Relaxed surfaces of In7AlSb8 (F-43m)

Miller indices refer to the conventional cell with roughly a = 13.2 Å. A slab's termination, or an adsorbate's site, needn't be the most stable one. Unless it was free, the lattice is the bulk crystal's, which may come from another functional.

A (110) slab with S added as an adsorbate (2 Al, 14 In, 1 S and 16 Sb atoms), relaxed in r2SCAN+rVV10 with the first 16 atoms held:
33
Lattice="9.1546 0 0 0 12.9466 0 0 0 21.2837" pbc="T T F"
Sb 0 1.281 5.723
Sb 4.577 7.769 5.73
Sb 0 7.837 5.772
Sb 4.577 1.191 5.882
In 2.319 9.199 6.541
In 6.835 9.199 6.541
In 2.283 2.647 6.572
In 6.872 2.647 6.572
Al 4.577 0 8.286
Sb 2.288 4.855 8.286
Sb 6.867 4.855 8.286
In 0 6.483 8.286
In 4.577 6.473 8.286
Sb 2.366 11.383 8.286
Sb 6.788 11.383 8.286
In 0 12.937 8.286
Sb 4.592 1.64 10.392
Sb 0.033 8.118 10.645
Sb 4.544 8.132 10.557
In 6.844 9.745 10.644
Sb -0.001 1.521 10.657
In 2.267 3.26 10.692
In 6.921 3.273 10.657
In 2.312 9.894 10.717
Al 0 6.008 12.245
In 4.569 5.986 12.336
In 8.819 12.253 12.369
In 4.676 12.792 12.495
Sb 2.171 4.712 13.126
Sb 6.973 4.716 13.104
Sb 6.536 10.915 13.24
Sb 1.872 10.851 13.397
S 2.721 0.158 13.902

A (110) slab with S added as an adsorbate (2 Al, 14 In, 1 S and 16 Sb atoms), relaxed in r2SCAN+rVV10 with the first 16 atoms held:
33
Lattice="9.1546 0 0 0 12.9466 0 0 0 21.2837" pbc="T T F"
Sb 2.18 4.633 5.71
Sb 6.975 4.633 5.71
Sb 2.287 10.995 5.652
Sb 6.867 10.995 5.652
In 4.577 5.928 6.44
In 0 12.393 6.445
Al 0 5.923 6.537
In 4.577 12.382 6.46
Sb 0 8.037 8.131
Sb 0 1.619 8.209
In 2.296 3.237 8.202
In 6.859 3.237 8.202
Sb 4.577 8.092 8.208
In 2.282 9.71 8.216
In 6.873 9.71 8.216
Sb 4.577 1.563 8.286
Sb 2.374 11.505 10.367
Al 4.623 0.039 10.516
Sb 2.246 4.856 10.513
Sb 6.882 4.908 10.533
Sb 6.779 11.337 10.532
In 9.118 0.061 10.642
In 4.531 6.502 10.582
In 0.021 6.64 10.618
In 2.276 2.659 12.236
In 6.491 9.101 12.231
In 6.867 2.709 12.252
In 2.421 9.645 12.412
Sb 4.583 1.209 12.918
Sb 9.138 1.347 13.176
Sb 4.242 7.734 13.15
Sb 8.7 7.697 13.254
S 0.407 9.948 13.736

A (110) slab with S added as an adsorbate (2 Al, 14 In, 1 S and 16 Sb atoms), relaxed in r2SCAN+rVV10 with the first 16 atoms held:
33
Lattice="9.1546 0 0 0 12.9466 0 0 0 21.2837" pbc="T T F"
Sb 0 1.281 5.723
Sb 4.577 7.769 5.73
Sb 0 7.837 5.772
Sb 4.577 1.191 5.882
In 2.319 9.199 6.541
In 6.835 9.199 6.541
In 2.283 2.647 6.572
In 6.872 2.647 6.572
Al 4.577 0 8.286
Sb 2.288 4.855 8.286
Sb 6.867 4.855 8.286
In 0 6.483 8.286
In 4.577 6.473 8.286
Sb 2.366 11.383 8.286
Sb 6.788 11.383 8.286
In 0 12.937 8.286
Sb 4.681 1.539 10.466
In 2.334 3.108 10.524
Sb 9.098 1.636 10.619
Sb 4.531 8.064 10.575
Sb 9.12 8.117 10.598
In 6.856 3.413 10.746
In 2.278 9.779 10.67
In 6.797 9.771 10.663
In -0.001 12.421 12.392
In 4.581 12.435 12.368
Al 9.114 6.327 12.54
In 4.575 6.215 12.71
S 3.073 3.934 12.77
Sb 7.016 4.804 13.224
Sb 6.859 11.035 13.214
Sb 2.295 11.052 13.218
Sb 2.122 5.838 14.122

A (110) slab (2 Al, 14 In and 16 Sb atoms), relaxed in RPBE with the first 16 atoms held:
32
Lattice="9.4194 0 0 0 13.3211 0 0 0 21.4911" pbc="T T F"
Sb 2.225 4.792 5.734
Sb 7.195 4.792 5.734
Sb 2.354 11.336 5.665
Sb 7.065 11.336 5.665
In 4.71 6.114 6.445
In 0 12.767 6.45
In 4.71 12.756 6.472
Al 0 6.102 6.581
Sb 0 8.265 8.188
Sb 0 1.665 8.274
In 2.359 3.33 8.271
In 7.061 3.33 8.271
Sb 4.71 8.325 8.275
In 2.351 9.991 8.279
In 7.068 9.991 8.279
Sb 4.71 1.604 8.361
Sb 2.359 5.009 10.65
Sb 7.061 5.009 10.65
Sb 2.444 11.764 10.591
Sb 6.976 11.764 10.591
Al 4.71 0.043 10.651
In 0 0.073 10.737
In 0 6.724 10.712
In 4.71 6.736 10.754
In 2.357 2.77 12.435
In 7.063 2.77 12.435
In 2.39 9.576 12.446
In 7.03 9.576 12.446
Sb 4.71 1.249 13.102
Sb 0 8.185 13.238
Sb 0 1.399 13.333
Sb 4.71 8.129 13.319

A (110) slab with O added as an adsorbate (2 Al, 14 In, 1 O and 16 Sb atoms), relaxed in RPBE with the first 16 atoms held:
33
Lattice="9.4194 0 0 0 13.3211 0 0 0 21.4911" pbc="T T F"
Sb 0 1.342 5.75
Sb 4.71 8.015 5.753
Sb 0 8.087 5.801
Sb 4.71 1.23 5.921
In 2.354 2.734 6.597
In 7.066 2.734 6.597
In 2.39 9.484 6.558
In 7.03 9.484 6.558
Al 4.71 0 8.361
Sb 2.355 4.996 8.361
Sb 7.064 4.996 8.361
In 0 6.666 8.361
In 4.71 6.661 8.361
Sb 2.441 11.717 8.361
Sb 6.978 11.717 8.361
In 0 13.316 8.361
Sb 4.796 1.589 10.591
Sb 0.093 1.682 10.716
Sb 4.66 8.321 10.748
Sb 9.312 8.403 10.681
In 2.497 3.369 10.818
In 7.146 3.35 10.779
In 2.307 10.066 10.834
In 6.962 10.103 10.803
In 4.912 6.104 12.549
Al 9.181 6.448 12.492
In 4.724 12.812 12.55
In 0.006 12.827 12.578
O 1.332 6.201 13.136
Sb 7.296 4.769 13.329
Sb 2.363 11.419 13.419
Sb 7.071 11.41 13.414
Sb 2.597 4.673 13.457

A (110) slab with CO added as an adsorbate (2 Al, 1 C, 14 In, 1 O and 16 Sb atoms), relaxed in RPBE with the first 16 atoms held:
34
Lattice="9.4194 0 0 0 13.3211 0 0 0 21.4911" pbc="T T F"
Sb 0 1.342 5.75
Sb 4.71 8.015 5.753
Sb 0 8.087 5.801
Sb 4.71 1.23 5.921
In 2.354 2.734 6.597
In 7.066 2.734 6.597
In 2.39 9.484 6.558
In 7.03 9.484 6.558
Al 4.71 0 8.361
Sb 2.355 4.996 8.361
Sb 7.064 4.996 8.361
In 0 6.666 8.361
In 4.71 6.661 8.361
Sb 2.441 11.717 8.361
Sb 6.978 11.717 8.361
In 0 13.316 8.361
Sb 4.727 1.614 10.595
Sb 0.016 1.672 10.725
Sb 4.732 8.364 10.715
In 2.38 3.366 10.796
In 7.076 3.37 10.799
Sb 0.023 8.298 10.752
In 2.37 10.064 10.818
In 7.095 10.065 10.815
In 4.739 12.82 12.534
In 4.732 6.18 12.564
Al 0.025 6.274 12.569
In 0.03 12.823 12.59
Sb 2.268 4.838 13.302
Sb 7.196 4.843 13.306
Sb 2.391 11.418 13.411
Sb 7.088 11.414 13.408
C 0.018 7.408 14.295
O 0.018 7.991 15.284

A (110) slab with CO added as an adsorbate (2 Al, 1 C, 14 In, 1 O and 16 Sb atoms), relaxed in RPBE with the first 16 atoms held:
34
Lattice="9.4194 0 0 0 13.3211 0 0 0 21.4911" pbc="T T F"
Sb 0 1.342 5.75
Sb 4.71 8.015 5.753
Sb 0 8.087 5.801
Sb 4.71 1.23 5.921
In 2.354 2.734 6.597
In 7.066 2.734 6.597
In 2.39 9.484 6.558
In 7.03 9.484 6.558
Al 4.71 0 8.361
Sb 2.355 4.996 8.361
Sb 7.064 4.996 8.361
In 0 6.666 8.361
In 4.71 6.661 8.361
Sb 2.441 11.717 8.361
Sb 6.978 11.717 8.361
In 0 13.316 8.361
Sb 4.709 1.62 10.597
Sb 0.001 1.668 10.724
Sb 4.712 8.369 10.695
In 2.355 3.372 10.804
In 7.064 3.37 10.803
Sb 0.001 8.309 10.775
In 2.356 10.065 10.813
In 7.067 10.068 10.815
Al 0.002 6.169 12.418
In 4.712 12.829 12.542
In 4.714 6.235 12.605
In 0.005 12.819 12.591
Sb 2.229 4.87 13.298
Sb 7.197 4.867 13.298
Sb 2.366 11.412 13.409
Sb 7.059 11.415 13.408
C 4.731 7.736 15.101
O 4.751 8.021 16.203
